Relaxed surfaces of CoNiP6 (C2/m)

Miller indices refer to the conventional cell with roughly a = 10.9 Å, b = 7.7 Å, c = 7.7 Å, beta = 135.0°. A slab's termination, or an adsorbate's site, needn't be the most stable one. Unless it was free, the lattice is the bulk crystal's, which may come from another functional.

A (100) slab (6 Co, 6 Ni and 36 P atoms), relaxed in r2SCAN with the first 16 atoms held:
48
Lattice="7.7338 0 0 0 7.7402 0 0 0 24.5609" pbc="T T F"
P 2.754 1.122 10.95
P 4.98 1.122 10.95
P 2.754 6.572 10.885
P 4.98 6.572 10.885
P 1.146 3.809 12.035
P 6.588 3.809 12.035
P 0 6.594 12.045
P 0 1.09 12.087
Co 1.933 1.9 12.855
Co 5.8 1.9 12.855
Ni 1.933 5.771 12.855
Ni 5.8 5.771 12.855
P 3.867 2.711 13.623
P 3.867 4.947 13.665
P 2.721 7.732 13.676
P 5.013 7.732 13.676
P 1.12 2.668 6.986
P 6.614 2.668 6.986
P 1.097 4.898 7.087
P 6.637 4.898 7.087
P 2.804 7.681 8.203
P 4.929 7.681 8.203
P 3.867 2.811 8.563
P 3.867 4.843 8.742
Ni 1.921 1.894 9.029
Ni 5.812 1.894 9.029
Co 1.944 5.768 9.026
Co 5.79 5.768 9.026
P 1.134 3.863 9.742
P 6.6 3.863 9.742
P 0 6.575 9.714
P 0 1.077 9.763
P 1.109 2.718 14.704
P 6.625 2.718 14.704
P 1.124 4.976 14.786
P 6.61 4.976 14.786
P 3.867 2.698 15.963
P 3.867 4.943 15.993
P 2.728 7.682 16.006
P 5.006 7.682 16.006
Ni 1.883 1.931 16.571
Ni 5.851 1.931 16.571
Co 1.889 5.713 16.595
Co 5.844 5.713 16.595
P 0 0.988 17.095
P 0 6.632 17.104
P 1.103 3.841 17.41
P 6.631 3.841 17.41

A (10-1) slab (6 Co, 6 Ni and 36 P atoms), relaxed in r2SCAN with the first 16 atoms held:
48
Lattice="7.7338 0 0 0 7.7505 0 0 0 24.545" pbc="T T F"
P 3.867 1.157 10.88
P 3.867 6.611 10.884
P 1.113 7.748 10.909
P 6.621 7.748 10.909
Ni 1.933 1.972 11.699
Ni 5.8 1.972 11.699
Co 1.933 5.847 11.699
Co 5.8 5.847 11.699
P 0 2.787 12.518
P 2.754 3.947 12.488
P 4.98 3.947 12.488
P 0 5.084 12.514
P 2.721 6.679 13.603
P 5.013 6.679 13.603
P 2.721 1.163 13.665
P 5.013 1.163 13.665
P 0 5.027 7.113
P 0 2.824 7.183
P 2.816 3.917 7.467
P 4.918 3.917 7.467
Co 1.89 2.038 7.978
Co 5.844 2.038 7.978
Ni 1.889 5.813 7.976
Ni 5.844 5.813 7.976
P 1.121 0.068 8.572
P 6.612 0.068 8.572
P 3.867 1.196 8.559
P 3.867 6.662 8.552
P 1.134 2.787 9.782
P 6.6 2.787 9.782
P 1.128 5.023 9.846
P 6.606 5.023 9.846
P 0 2.771 14.825
P 2.747 3.903 14.817
P 4.986 3.903 14.817
P 0 5.035 14.799
Co 1.938 1.987 15.53
Co 5.796 1.987 15.53
Ni 1.939 5.857 15.524
Ni 5.795 5.857 15.524
P 1.016 0.056 15.868
P 6.718 0.056 15.868
P 3.867 1.091 16.239
P 3.867 6.729 16.464
P 1.112 2.845 17.485
P 6.622 2.845 17.485
P 1.122 5.061 17.551
P 6.612 5.061 17.551

A (010) slab (6 Co, 6 Ni and 36 P atoms), relaxed in r2SCAN with the first 16 atoms held:
48
Lattice="7.7402 0 0 -0.0462 7.7504 0 0 0 24.5079" pbc="T T F"
P 2.747 1.128 10.877
P 4.983 1.169 10.877
P 2.711 6.581 10.877
P 4.947 6.623 10.877
P 7.703 1.117 12.023
P 6.572 3.843 11.99
P 1.122 3.908 11.99
P -0.009 6.633 12.023
Ni 1.924 1.938 12.81
Co 5.794 1.938 12.81
Co 1.9 5.813 12.81
Ni 5.771 5.813 12.81
P 5.015 0.032 13.631
P 3.885 2.758 13.598
P 3.809 4.992 13.598
P 2.679 7.718 13.631
P 1.103 2.759 6.98
P 6.631 2.762 7.004
P 1.063 4.988 7.004
P 6.591 4.992 6.98
P 4.93 0.016 8.165
P 2.764 7.735 8.165
P 3.872 2.859 8.647
P 3.822 4.891 8.647
Ni 1.913 1.94 8.994
Co 5.791 1.929 8.979
Co 1.903 5.821 8.979
Ni 5.781 5.81 8.994
P 7.703 1.122 9.698
P 6.585 3.85 9.696
P 1.109 3.901 9.696
P -0.009 6.629 9.698
P 6.601 2.722 14.699
P 1.096 2.768 14.692
P 1.093 5.028 14.699
P 6.598 4.983 14.692
P 3.884 2.753 15.93
P 3.81 4.998 15.93
P 5.011 0.019 15.957
P 2.683 7.732 15.957
Ni 1.886 1.972 16.529
Co 5.853 1.992 16.536
Co 1.841 5.759 16.536
Ni 5.808 5.779 16.529
P 7.72 1.05 17.047
P -0.026 6.701 17.047
P 1.08 3.889 17.356
P 6.614 3.862 17.356

A (20-1) slab (8 Co, 8 Ni and 48 P atoms), relaxed in r2SCAN with the first 26 atoms held:
64
Lattice="6.691 0 0 -2.2481 12.623 0 0 0 24.6646" pbc="T T F"
P 5.744 2.664 10.534
P 4.419 4.534 10.534
P 1.274 8.975 10.534
P -0.05 10.845 10.534
Ni 3.346 0 11.348
Ni 1.111 3.156 11.348
Ni -1.124 6.311 11.348
Ni 3.332 9.467 11.348
P 4.493 1.778 12.162
P 3.169 3.648 12.162
P 0.023 8.089 12.162
P -1.301 9.959 12.162
P -0.002 4.737 12.503
P 2.219 11.048 12.503
P 2.191 0.188 13.304
P 0.905 2.004 13.304
P 4.412 6.499 13.304
P 3.126 8.316 13.304
Co 5.571 1.576 14.094
P 5.364 3.799 14.129
Co 3.336 4.732 14.094
P 1.307 5.664 14.06
Co 1.101 7.887 14.094
P 0.895 10.11 14.129
Co -1.134 11.043 14.094
P 3.529 11.976 14.06
P 2.326 1.164 7.093
P 4.07 8.094 7.097
P -0.1 3.324 7.841
P 5.312 5.113 7.846
P 2.394 9.434 7.806
P 0.777 11.755 7.808
P -0.994 8.818 8.525
P 0.811 0.568 8.64
P 3.525 2.453 8.551
Co 5.554 1.612 8.738
Co 3.346 4.669 8.726
P 2.993 6.868 8.65
Co 1.05 7.925 8.718
Co -1.1 11.018 8.728
P 1.297 4.301 9.345
P 0.007 6.117 9.333
P 3.545 10.616 9.361
P 2.265 12.433 9.372
P 2.173 1.54 10.196
P 4.393 7.847 10.187
P 3.544 1.179 14.856
P 2.287 2.952 14.857
P -0.926 7.488 14.855
P 4.51 9.264 14.855
P -0.039 4.711 15.748
P 2.183 11.024 15.746
P -0.109 1.325 16.121
P 3.436 5.77 16.121
P 2.115 7.634 16.12
P -1.038 12.084 16.12
Ni 1.062 3.138 16.629
Ni 5.535 6.273 16.628
Ni 3.283 9.449 16.626
Ni 1.063 12.584 16.628
P 5.225 0.33 17.587
P 2.047 4.821 17.586
P 0.758 6.64 17.585
P 4.264 11.134 17.585

A (010) slab (12 Co, 12 Ni and 72 P atoms), relaxed in r2SCAN:
96
Lattice="7.7505 0 0 0.0922 15.4802 0 0 0 25.6207" pbc="T T F"
P 2.78 1.077 7.032
P 5.012 1.114 6.999
P 2.856 14.352 7.001
P 5.093 14.379 7.005
P 0.034 2.808 8.127
P 7.811 12.67 8.153
P 7.77 4.952 8.28
P 0.074 10.518 8.295
P 2.866 3.884 8.604
P 4.929 3.922 8.598
P 2.917 11.552 8.603
P 4.98 11.591 8.597
Co 1.942 1.949 8.976
Ni 5.83 1.941 8.997
Ni 2.019 13.533 9.001
Co 5.901 13.527 8.985
Ni 1.934 5.774 9.094
Co 5.911 5.761 9.086
Co 1.934 9.714 9.09
Ni 5.908 9.7 9.094
P 3.863 1.139 9.65
P 3.936 6.603 9.615
P 3.907 8.872 9.621
P 1.119 0.027 9.701
P 6.673 7.711 9.698
P 1.17 7.765 9.7
P 3.983 14.335 9.66
P 6.727 15.449 9.702
P 1.168 2.737 10.89
P 6.655 2.758 10.895
P 1.132 4.956 10.94
P 6.63 4.982 10.931
P 1.217 10.492 10.933
P 6.706 10.515 10.939
P 1.19 12.725 10.896
P 6.672 12.744 10.896
P 3.858 1.152 11.943
P 3.939 6.577 11.913
P 3.903 8.898 11.924
P 1.12 0.027 12.028
P 6.671 7.715 12.033
P 1.17 7.769 12.034
P 3.985 14.332 11.952
P 6.724 15.449 12.028
Co 1.946 1.931 12.796
Ni 5.828 1.93 12.794
Ni 1.972 5.805 12.81
Co 5.847 5.805 12.81
Co 1.998 9.679 12.825
Ni 5.867 9.68 12.826
Ni 2.018 13.545 12.81
Co 5.894 13.545 12.81
P 2.775 3.842 13.587
P 5.024 3.895 13.588
P 2.825 11.583 13.593
P 5.063 11.641 13.593
P 0.041 2.712 13.697
P 7.755 5.033 13.707
P 0.087 10.458 13.678
P 7.802 12.758 13.669
P 2.728 1.118 14.688
P 4.989 1.095 14.682
P 5.065 6.628 14.69
P 2.812 6.654 14.68
P 2.777 8.873 14.731
P 5.04 8.852 14.726
P 5.115 14.347 14.725
P 2.846 14.365 14.725
P 2.774 3.845 15.921
P 5.022 3.899 15.922
P 2.825 11.583 15.919
P 5.06 11.641 15.919
P 0.037 2.738 15.999
P 7.759 5.007 16.006
P 0.082 10.471 15.971
P 7.804 12.755 15.96
Co 2.01 1.896 16.531
Ni 5.787 1.91 16.527
Ni 2.011 5.836 16.527
Co 5.784 5.849 16.535
Co 2.003 9.661 16.645
Ni 5.864 9.669 16.624
Ni 2.018 13.557 16.619
Co 5.886 13.563 16.636
P 6.715 0.019 17.024
P 1.028 0.058 17.018
P 1.078 7.726 17.017
P 6.766 7.688 17.023
P 3.87 1.092 17.326
P 3.925 6.658 17.34
P 3.91 8.802 17.494
P 3.977 14.421 17.467
P 1.164 10.533 18.589
P 6.683 10.496 18.622
P 1.181 12.738 18.62
P 6.694 12.711 18.615

A (10-1) slab (12 Co, 12 Ni and 72 P atoms), relaxed in r2SCAN:
96
Lattice="7.7505 0 0 0 15.4676 0 0 0 25.692" pbc="T T F"
P 6.65 10.484 7.023
P 6.649 12.737 7.042
P 1.113 10.493 7.076
P 1.11 12.728 7.099
P 4.996 0.042 8.164
P 4.996 7.694 8.161
P 2.844 0.028 8.315
P 2.836 7.706 8.289
P 3.905 2.81 8.64
P 3.906 4.913 8.608
P 3.896 10.587 8.698
P 3.895 12.623 8.73
Co 1.969 9.662 9.029
Ni 5.845 9.657 9.036
Co 2.029 1.88 9.123
Ni 5.799 1.881 9.124
Co 2.029 5.849 9.095
Ni 5.802 5.846 9.096
Co 1.97 13.545 9.052
Ni 5.842 13.551 9.058
P 1.187 3.865 9.628
P 6.654 3.864 9.627
P 0.055 1.122 9.722
P 0.058 6.608 9.693
P 0.054 8.844 9.739
P 1.178 11.602 9.707
P 6.663 11.602 9.732
P 0.052 14.359 9.767
P 2.789 1.113 10.933
P 2.789 6.618 10.897
P 2.784 8.881 10.912
P 2.783 14.321 10.946
P 5.016 1.104 11.002
P 5.023 6.627 10.963
P 5.015 8.884 10.972
P 5.009 14.32 11.006
P 1.171 3.866 11.922
P 6.596 3.865 11.929
P 0.002 6.602 12.031
P 1.165 11.603 11.995
P 6.616 11.602 12.014
P 0.001 1.13 12.062
P 0.004 8.844 12.057
P 0.003 14.358 12.087
Ni 1.972 1.933 12.846
Co 5.847 1.933 12.846
Ni 1.974 5.807 12.825
Co 5.845 5.808 12.827
Ni 1.972 9.667 12.846
Co 5.847 9.667 12.846
Ni 1.97 13.527 12.867
Co 5.849 13.527 12.865
P 3.943 2.737 13.63
P 3.942 4.977 13.605
P 3.941 10.491 13.635
P 2.779 7.732 13.697
P 5.079 7.732 13.678
P 3.943 12.733 13.661
P 2.774 0.001 13.77
P 5.099 0.002 13.763
P 6.679 2.763 14.69
P 1.161 5.013 14.746
P 6.686 5.015 14.686
P 6.679 10.45 14.72
P 6.672 12.708 14.729
P 1.156 2.754 14.759
P 1.16 10.454 14.78
P 1.155 12.717 14.795
P 3.892 4.976 15.925
P 3.889 2.745 15.97
P 2.766 7.733 15.985
P 5.031 7.732 15.96
P 3.89 10.491 15.953
P 3.886 12.726 15.999
P 2.757 0.001 16.064
P 5.041 0.003 16.065
Co 1.916 1.987 16.569
Ni 5.896 1.986 16.568
Co 1.974 5.79 16.64
Ni 5.853 5.783 16.634
Co 1.916 13.485 16.597
Ni 5.893 13.489 16.596
Co 1.975 9.673 16.663
Ni 5.85 9.677 16.656
P 0.049 6.711 16.962
P 0.048 8.748 16.994
P 0.039 1.057 17.052
P 0.038 14.422 17.084
P 1.1 3.839 17.377
P 1.109 11.628 17.403
P 6.699 3.825 17.528
P 6.699 11.641 17.531
P 2.835 6.607 18.593
P 5.046 6.598 18.65
P 2.832 8.841 18.616
P 5.045 8.85 18.669

A (100) slab (12 Co, 12 Ni and 72 P atoms), relaxed in r2SCAN:
96
Lattice="7.7402 0 0 0 15.4676 0 0 0 25.7103" pbc="T T F"
P 2.667 1.115 7
P 2.667 14.344 7.001
P 4.902 1.09 7.106
P 4.903 14.368 7.101
P 7.685 2.809 8.168
P 7.684 12.655 8.193
P 7.685 4.954 8.322
P 7.685 10.504 8.334
P 2.804 3.91 8.541
P 2.803 11.553 8.539
P 4.867 3.898 8.687
P 4.866 11.565 8.686
Ni 1.891 1.94 9.023
Co 5.771 1.951 9.028
Ni 1.893 13.524 9.031
Co 5.769 13.513 9.031
Ni 1.853 5.766 9.135
Co 5.825 5.759 9.125
Ni 1.855 9.698 9.137
Co 5.823 9.703 9.126
P 6.579 -0.001 9.72
P 3.858 1.14 9.7
P 3.852 6.598 9.657
P 6.588 7.732 9.733
P 3.852 8.866 9.663
P 3.857 14.323 9.708
P 1.095 7.732 9.759
P 1.072 15.466 9.765
P 6.583 2.738 10.9
P 6.571 4.969 10.94
P 6.565 10.492 10.94
P 6.578 12.733 10.903
P 1.104 2.752 10.964
P 1.082 4.961 11.015
P 1.085 10.5 11.015
P 1.104 12.717 10.97
P 3.805 1.152 11.987
P 3.803 6.571 11.955
P 3.801 8.892 11.966
P 3.803 14.32 11.997
P 1.094 -0.001 12.089
P 1.103 7.735 12.092
P 6.594 7.737 12.065
P 6.595 15.465 12.052
Co 1.901 1.93 12.837
Ni 5.778 1.929 12.84
Co 1.9 5.8 12.855
Ni 5.771 5.8 12.855
Co 1.9 9.671 12.873
Ni 5.763 9.672 12.87
Co 1.9 13.534 12.855
Ni 5.771 13.534 12.855
P 2.698 3.866 13.619
P 4.947 3.864 13.645
P 2.707 11.602 13.622
P 0 2.709 13.744
P 7.736 10.449 13.724
P 4.946 11.603 13.659
P 7.738 12.749 13.713
P 7.738 5.03 13.756
P 2.716 1.101 14.695
P 2.719 6.639 14.695
P 2.697 8.849 14.747
P 2.697 14.351 14.741
P 4.976 1.109 14.77
P 4.97 6.632 14.77
P 4.958 8.862 14.81
P 4.964 14.335 14.808
P 2.729 11.602 15.945
P 7.689 2.735 16.048
P 2.706 3.869 15.951
P 4.953 3.868 15.978
P 7.683 10.46 16.011
P 4.962 11.602 15.99
P 7.684 12.746 16.002
P 7.689 5.003 16.054
Ni 1.946 1.903 16.573
Co 5.719 1.897 16.584
Ni 1.948 5.835 16.575
Co 5.716 5.841 16.585
Co 5.77 9.65 16.683
Ni 1.91 9.661 16.687
Ni 1.908 13.544 16.68
Co 5.772 13.556 16.68
P 6.676 0.036 17.024
P 6.674 7.702 17.023
P 0.998 0.048 17.171
P 0.997 7.691 17.169
P 3.856 1.096 17.376
P 3.856 6.647 17.388
P 3.857 8.791 17.542
P 3.858 14.414 17.517
P 6.639 10.511 18.604
P 6.638 12.7 18.609
P 1.133 10.485 18.71
P 1.134 12.725 18.709
